Relaxed structures from a DFT study of the aqueous equilibrium [Ga(H2O)6]³⁺ + C4H5NO4²⁻ ⇌ [Ga(C4H5NO4)(H2O)3]⁺ + 3 H2O; ligand, in any protonation state: L-aspartate

They can include metastable forms and fragments. Learned potentials proposed many of the starting structures.

A dissolved species (4 C, 1 Ga, 11 H, 1 N and 7 O atoms, charge +1, singlet), relaxed in B3LYP-D4 in a continuum of water:
24
pbc="F F F"
Ga 0.542 0.083 0.658
N 0.041 -1.254 -0.801
C -0.474 -0.371 -1.875
C -1.913 0.065 -1.562
C -2.192 0.747 -0.221
O -1.284 0.75 0.71
O -3.3 1.258 -0.043
C 0.462 0.849 -1.984
O 1.081 1.171 -0.891
O 0.559 1.467 -3.042
H 0.859 -1.779 -1.124
H -0.662 -1.945 -0.521
H -0.472 -0.89 -2.842
H -2.271 0.733 -2.358
H -2.562 -0.827 -1.593
O 2.454 -0.608 0.82
O 1.046 1.572 1.938
O 0.139 -1.205 2.181
H 2.813 -0.758 1.712
H 1.77 1.39 2.562
H -0.776 -1.155 2.508
H 3.116 -0.079 0.341
H 0.311 1.935 2.462
H 0.713 -1.148 2.966

A dissolved species (4 C, 1 Ga, 15 H, 1 N and 9 O atoms, charge +1, singlet), relaxed in B3LYP-D4 in a continuum of water:
30
pbc="F F F"
Ga 1.365 1.108 -0.012
N -1.597 -1.69 -1.132
C -1.908 -1.811 0.324
C -0.697 -2.383 1.079
C 0.502 -1.444 1.139
O 0.652 -0.709 0.074
O 1.247 -1.409 2.12
C -2.365 -0.458 0.913
O -2.181 0.599 0.229
O -2.857 -0.504 2.055
H -1.488 -2.617 -1.564
H -0.704 -1.175 -1.236
H -2.745 -2.516 0.413
H -1 -2.646 2.099
H -0.371 -3.317 0.588
O 0.009 1.748 1.426
O 2.804 1.009 1.158
O 2.446 0.578 -1.706
O 1.851 3.068 -0.407
O -0.207 1.495 -1.297
H -2.334 -1.187 -1.642
H 0.043 2.698 1.624
H -0.927 1.535 1.195
H 2.652 0.228 1.715
H 2.395 1.186 -2.463
H 2.221 -0.303 -2.053
H 1.558 3.436 -1.258
H 2.796 3.282 -0.319
H -0.114 1.078 -2.17
H -1.042 1.121 -0.892

A dissolved species (4 C, 1 Ga, 13 H, 1 N and 8 O atoms, charge +1, singlet), relaxed in B3LYP-D4 in a continuum of water:
27
pbc="F F F"
Ga -0.997 -0.123 0.09
N 0.871 -0.988 0.104
C 2.044 -0.081 0.009
C 1.896 0.892 -1.172
C 0.781 1.929 -1.086
O -0.368 1.574 -0.595
O 0.975 3.071 -1.512
C 2.401 0.66 1.31
O 3.548 1.081 1.423
O 1.521 0.841 2.255
H 0.962 -1.588 0.931
H 0.913 -1.627 -0.697
H 2.93 -0.697 -0.199
H 2.847 1.416 -1.323
H 1.71 0.294 -2.08
O -2.929 0.567 -0.039
O -0.886 0.417 1.911
O -1.751 -2.022 0.507
O -1.243 -0.736 -1.872
H -1.457 -0.022 -2.497
H -1.213 -0.251 2.532
H -3.523 0.121 -0.667
H -2.716 -2.113 0.418
H -3.398 0.598 0.813
H -1.867 -1.459 -2.055
H -1.534 -2.358 1.395
H 0.483 0.606 2.098

A dissolved species (4 C, 1 Ga, 11 H, 1 N and 7 O atoms, charge +1, singlet), relaxed in B3LYP-D4 in a continuum of water:
24
pbc="F F F"
Ga 0.654 -0.532 0.16
N -1.381 -0.461 0.304
C -1.741 0.486 -0.779
C -1.502 1.932 -0.322
C -0.112 2.313 0.19
O 0.766 1.388 0.443
O 0.135 3.507 0.384
C -0.886 0.148 -2.016
O 0.261 -0.4 -1.764
O -1.287 0.429 -3.144
H -1.731 -0.136 1.211
H -1.802 -1.38 0.137
H -2.798 0.379 -1.055
H -1.756 2.618 -1.142
H -2.204 2.159 0.498
O 0.929 -0.873 2.149
O 0.7 -2.567 -0.005
O 2.648 -0.526 -0.188
H 3.108 0.277 0.115
H 1.041 -0.066 2.681
H 1.367 -3.052 0.513
H 0.767 -2.896 -0.918
H 3.157 -1.283 0.154
H 1.663 -1.465 2.394

A dissolved species with 12 outer waters (4 C, 1 Ga, 35 H, 1 N and 19 O atoms, charge +1, singlet), relaxed in B3LYP-D4 in a continuum of water:
60
pbc="F F F"
Ga 0.602 0.007 -0.496
N 0.467 -1.686 -1.628
C 0.236 -1.187 -3
C -1.244 -0.828 -3.198
C -1.881 0.084 -2.159
O -1.224 0.467 -1.127
O -3.074 0.418 -2.328
C 1.128 0.044 -3.239
O 1.434 0.716 -2.175
O 1.471 0.358 -4.379
H 1.338 -2.231 -1.586
H -0.312 -2.29 -1.313
H 0.509 -1.946 -3.745
H -1.385 -0.364 -4.185
H -1.84 -1.754 -3.207
O 2.475 -0.38 0.208
O 0.604 1.816 0.332
O -0.111 -0.882 1.159
H 2.452 -0.561 1.189
H 1.233 1.967 1.091
H -0.995 -0.532 1.482
H 3.129 0.375 0.103
H -0.297 2.142 0.616
H 0.523 -0.802 1.919
O -6.392 -2.061 0.673
H -6.765 -1.397 1.271
H -5.497 -1.717 0.443
O 3.165 2.827 -2.115
H 2.484 2.121 -2.23
H 2.664 3.645 -1.974
O -3.634 2.689 -0.888
H -4.54 2.627 -0.55
H -3.485 1.846 -1.388
O -1.832 2.611 1.102
H -1.904 3.409 1.647
H -2.501 2.707 0.367
O -3.852 -1.208 -0.012
H -3.403 -0.708 0.71
H -3.831 -0.606 -0.78
O 4.112 1.702 0.129
H 3.855 2.208 -0.689
H 5.067 1.549 0.074
O 2.444 2.16 2.251
H 3.202 2.131 1.62
H 2.498 3.014 2.706
O -2.427 0.115 1.942
H -2.282 1.081 1.769
H -2.666 0.032 2.878
O 1.957 -0.507 2.81
H 2.391 -1.007 3.544
H 2.156 0.447 2.926
O 3.342 -2.585 -1.348
H 3.214 -1.86 -0.702
H 3.575 -3.358 -0.813
O -1.936 -3.14 -0.706
H -1.757 -3.632 0.109
H -2.611 -2.47 -0.448
O 3.122 -1.983 4.785
H 4.074 -1.819 4.883
H 2.755 -1.814 5.668
